Relaxed structures from a DFT study of an interstitial N2 molecule in amorphous In-Ga-Zn oxide (In:Ga:Zn = 2:1:2)

They can include metastable forms and reference structures, such as a clean host or a free molecule. Learned potentials proposed many of the starting structures, and made any amorphous part.

A periodic cell (Ga14In28N2O91Zn28), relaxed in r2SCAN:
163
Lattice="12.712 0 0 0 12.712 0 0 0 12.712" pbc="T T T"
In 6.519 3.435 0.027
Ga 1.811 4.318 0.018
O 2.514 2.58 0.07
In 0.472 11.913 0.323
In 8.952 5.643 0.368
O 7.996 7.487 0.351
O 7.901 1.962 0.56
O 9.978 3.589 0.737
O 0.372 5.578 0.711
O 10.233 0.49 0.752
Zn 11.843 3.856 0.777
Zn 3.644 6.36 0.786
In 1.281 8.836 0.918
O 9.723 9.839 0.93
O 5.189 2.072 1.049
O 7.365 11.743 0.963
Zn 6.175 8.271 1.161
O 5.423 6.475 1.343
Zn 3.766 11.163 1.395
O 2.751 4.786 1.645
O 10.463 6.635 1.587
Ga 10.703 8.47 1.581
Zn 6.45 0.607 1.678
O 0.136 0.665 1.739
O 7.398 4.562 1.738
O 1.843 10.819 1.769
O 4.534 9.45 1.933
Zn 3.76 3.108 1.97
Zn 8.332 10.453 2.145
In 8.725 2.977 2.381
O 1.805 7.467 2.495
O 12.246 9.141 2.508
In 11.05 0.156 2.633
O 12.611 3.486 2.578
O 4.944 12.147 2.668
Ga 0.975 1.964 2.765
In 1.066 5.359 2.813
Ga 6.11 5.592 2.78
O 6.986 9.248 2.783
O 2.738 1.793 2.921
O 9.547 11.563 3.211
O 7.249 1.648 3.298
O 5.1 4.019 3.339
In 3.533 8.362 3.412
Ga 5.726 10.568 3.39
Zn 10.459 6.333 3.569
O 9.849 8.46 3.609
Zn 1.401 10.796 3.627
O 9.981 1.609 3.71
O 9.694 4.441 3.662
Ga 0.321 8.069 3.807
Zn 3.688 0.392 3.893
O 12.381 6.383 3.967
O 4.634 6.715 3.988
O 7.253 6.344 4.11
Zn 7.999 8.241 4.127
O 12.283 11.633 4.113
Ga 5.936 2.594 4.245
In 8.402 0.206 4.529
O 0.256 1.713 4.502
O 2.052 4.572 4.478
In 10.703 10.197 4.476
In 11.139 3.155 4.563
Zn 3.843 5.017 4.606
O 1.751 9.046 4.558
O 4.523 9.821 4.566
O 6.958 11.387 4.581
O 2.296 12.071 4.847
O 4.824 1.425 5.057
Ga 0.647 0.068 5.238
In 8.346 4.965 5.358
O 6.812 3.523 5.545
O 12.026 8.741 5.562
Zn 1.452 3.328 5.663
O 10.08 6.238 5.752
In 5.795 7.115 5.753
O 9.584 11.37 5.85
O 7.32 8.657 5.995
O 9.553 3.428 6.241
O 12.253 3.679 6.227
O 4.537 5.361 6.399
Zn 1.131 8.7 6.439
In 3.847 10.249 6.414
O 7.675 0.639 6.502
In 7.476 10.786 6.536
Zn 5.692 0.654 6.593
Ga 10.964 7.622 6.581
O 4.333 8.186 6.815
O 12.605 12.71 6.885
O 7.298 5.927 7.031
O 1.752 2.193 7.123
Zn 10.594 12.351 7.095
O 5.392 11.456 7.188
In 5.818 3.987 7.324
O 2.015 10.174 7.336
Zn 8.64 2.12 7.403
In 10.728 4.722 7.395
O 9.759 8.693 7.442
Zn 8.125 7.613 7.588
O 1.599 7.322 7.66
In 12.457 2.119 7.816
O 4.846 2.076 7.882
In 3.62 6.557 7.944
O 10.415 1.371 8.035
O 11.528 6.629 8.061
Ga 3.068 1.627 8.251
O 8.292 10.767 8.461
In 0.882 11.67 8.494
O 2.852 12.544 8.506
O 7.362 3.074 8.597
N 6.037 8.46 8.704
O 11.052 11.393 8.75
O 2.567 4.928 8.764
In 0.656 5.763 8.754
Ga 9.931 9.934 8.813
O 12.208 3.961 8.915
O 9.615 4.941 9.142
O 5.446 5.134 9.128
Zn 2.195 9.014 9.062
Zn 4.57 11.709 9.065
N 6.02 9.46 9.157
O 0.157 0.833 9.534
Zn 6.171 1.845 9.517
O 0.498 9.872 9.507
In 7.575 5.103 9.569
O 8.199 7.255 9.632
Zn 10.235 6.904 9.746
O 3.451 7.639 9.771
Zn 7.676 11.93 9.874
O 5.945 0.013 9.96
In 10.808 0.418 10.004
O 2.879 2.272 9.999
O 3.622 10.256 10
In 3.918 4.126 10.169
O 10.497 8.916 10.28
Zn 10.909 4.074 10.466
O 0.432 6.654 10.637
O 8.955 0.323 10.959
Ga 12.137 9.708 11.045
In 1.098 1.933 11.071
O 10.725 2.274 11.072
O 5.313 2.748 11.099
Zn 2.259 6.853 11.052
Zn 4.216 8.759 11.216
O 7.985 10.528 11.25
In 7.905 8.484 11.319
Zn 2.712 11.236 11.28
O 10.57 5.824 11.497
O 7.694 4.698 11.603
O 3.116 5.226 11.745
O 11.507 11.437 11.675
O 1.896 0.163 11.839
O 0.253 3.615 11.858
O 5.891 9.046 12.032
O 1.141 10.184 12.019
In 4.017 1.285 12.107
Ga 12.107 6.556 12.18
Zn 6.199 11.003 12.275
Ga 9.527 1.863 12.395
O 4.399 11.914 12.393
In 9.401 11.534 12.468
O 2.897 7.926 12.579
O 12.05 8.367 12.619

A periodic cell (Ga14In28N2O91Zn28), relaxed in HSE06:
163
Lattice="12.712 0 0 0 12.712 0 0 0 12.712" pbc="T T T"
O 2.543 2.572 0.041
In 6.536 3.419 0.028
Ga 1.815 4.299 0.012
O 7.972 7.469 0.333
In 0.475 11.902 0.323
In 8.954 5.647 0.361
O 7.911 1.961 0.564
O 10.232 0.471 0.747
O 9.976 3.583 0.744
O 0.372 5.564 0.692
Zn 11.845 3.848 0.767
Zn 3.631 6.354 0.793
In 1.288 8.826 0.913
O 9.738 9.85 0.945
O 7.37 11.748 0.957
O 5.206 2.087 1.069
Zn 6.153 8.273 1.177
O 5.401 6.483 1.384
Zn 3.768 11.155 1.416
O 2.739 4.771 1.634
O 10.429 6.649 1.589
Ga 10.727 8.47 1.551
Zn 6.458 0.603 1.7
O 7.394 4.555 1.732
O 0.121 0.623 1.76
O 1.837 10.806 1.755
Zn 3.761 3.113 1.994
O 4.519 9.439 1.952
Zn 8.334 10.46 2.139
In 8.724 2.984 2.378
O 1.819 7.461 2.484
O 12.256 9.124 2.491
In 11.023 0.149 2.631
O 12.627 3.48 2.556
O 4.947 12.14 2.68
Ga 0.954 1.947 2.756
In 1.066 5.348 2.802
Ga 6.116 5.578 2.783
O 6.979 9.268 2.791
O 2.717 1.791 2.902
O 9.528 11.573 3.232
O 7.259 1.661 3.31
O 5.103 4.025 3.359
In 3.527 8.36 3.427
Ga 5.719 10.57 3.415
Zn 10.458 6.334 3.562
O 9.844 8.474 3.633
Zn 1.379 10.792 3.614
O 9.974 1.606 3.706
O 9.685 4.43 3.67
Ga 0.319 8.062 3.791
Zn 3.674 0.405 3.894
O 12.384 6.379 3.938
O 4.625 6.733 4.03
O 7.249 6.337 4.109
Zn 7.989 8.243 4.126
O 12.247 11.623 4.112
Ga 5.946 2.601 4.258
In 8.392 0.203 4.536
O 0.226 1.717 4.491
O 2.052 4.576 4.469
O 1.738 9.037 4.539
In 10.684 10.197 4.486
In 11.102 3.142 4.577
Zn 3.839 5.032 4.63
O 4.489 9.843 4.568
O 6.952 11.388 4.607
O 2.248 12.101 4.796
O 4.837 1.42 5.047
Ga 0.61 0.068 5.216
In 8.342 4.971 5.36
Zn 1.411 3.323 5.63
O 6.806 3.543 5.556
O 12.024 8.738 5.558
O 10.076 6.234 5.751
In 5.806 7.093 5.768
O 9.584 11.362 5.861
O 7.31 8.655 6.001
O 9.545 3.447 6.246
O 12.226 3.666 6.218
O 4.534 5.357 6.432
Zn 1.135 8.724 6.428
In 3.904 10.207 6.447
O 7.689 0.655 6.49
In 7.49 10.769 6.539
Zn 5.705 0.646 6.582
Ga 10.965 7.619 6.57
O 4.361 8.171 6.828
O 12.615 12.708 6.881
O 7.293 5.935 7.017
O 1.744 2.22 7.119
Zn 10.603 12.348 7.103
O 5.408 11.447 7.194
In 5.829 3.993 7.34
O 2.056 10.183 7.321
Zn 8.644 2.131 7.406
In 10.726 4.731 7.39
O 9.766 8.677 7.451
O 1.589 7.317 7.629
Zn 8.129 7.609 7.591
In 12.462 2.133 7.818
O 4.855 2.083 7.87
In 3.589 6.571 7.931
O 10.431 1.383 8.027
O 11.531 6.622 8.041
Ga 3.072 1.655 8.226
O 8.286 10.736 8.457
In 0.924 11.705 8.468
O 2.865 12.574 8.499
O 7.367 3.075 8.607
In 0.651 5.776 8.743
N 6.021 8.442 8.746
O 2.568 4.971 8.802
Ga 9.937 9.93 8.811
O 11.025 11.407 8.763
O 12.203 3.977 8.894
O 9.609 4.958 9.129
Zn 2.209 9.051 9.057
Zn 4.579 11.734 9.069
O 5.473 5.101 9.156
N 6.016 9.453 9.156
O 0.159 0.85 9.526
Zn 6.157 1.852 9.525
O 0.53 9.942 9.497
In 7.585 5.089 9.591
O 8.193 7.252 9.65
Zn 10.237 6.917 9.749
O 3.438 7.661 9.752
Zn 7.692 11.905 9.877
O 5.973 0.011 9.953
In 10.813 0.437 9.991
O 2.879 2.305 9.962
O 3.633 10.281 10.01
In 3.926 4.128 10.176
O 10.554 8.918 10.253
Zn 10.898 4.075 10.447
O 0.445 6.652 10.623
O 8.982 0.289 10.954
Zn 2.281 6.827 11.034
Ga 12.159 9.73 11.025
In 1.139 1.925 11.052
O 10.688 2.282 11.059
O 5.307 2.735 11.121
Zn 4.194 8.766 11.22
In 7.846 8.467 11.321
O 7.998 10.498 11.256
Zn 2.706 11.243 11.291
O 10.58 5.821 11.497
O 7.697 4.69 11.614
O 3.122 5.211 11.748
O 11.524 11.43 11.692
O 1.877 0.161 11.845
O 0.271 3.572 11.864
O 5.872 9.054 12.04
O 1.142 10.172 12.02
In 4.045 1.285 12.155
Ga 12.125 6.552 12.159
Zn 6.203 11.008 12.284
Ga 9.535 1.849 12.405
O 4.395 11.93 12.411
In 9.421 11.513 12.451
O 2.888 7.915 12.568
O 12.062 8.353 12.618
